Relaxed crystal structures

Mn5Pt7 (Pmmm), relaxed in r2SCAN:
{"group": "Pmmm", "cell": {"a": 3.87, "b": 3.832, "c": 12.021}, "sites": [["Mn", "1a", 0, 0, 0], ["Mn", "2s", 0.5, 0, 0.1673], ["Mn", "2t", 0.5, 0.5, 0.3346], ["Pt", "1f", 0.5, 0.5, 0], ["Pt", "2r", 0, 0.5, 0.1661], ["Pt", "2q", 0, 0, 0.3325], ["Pt", "1d", 0.5, 0, 0.5], ["Pt", "1g", 0, 0.5, 0.5]]}
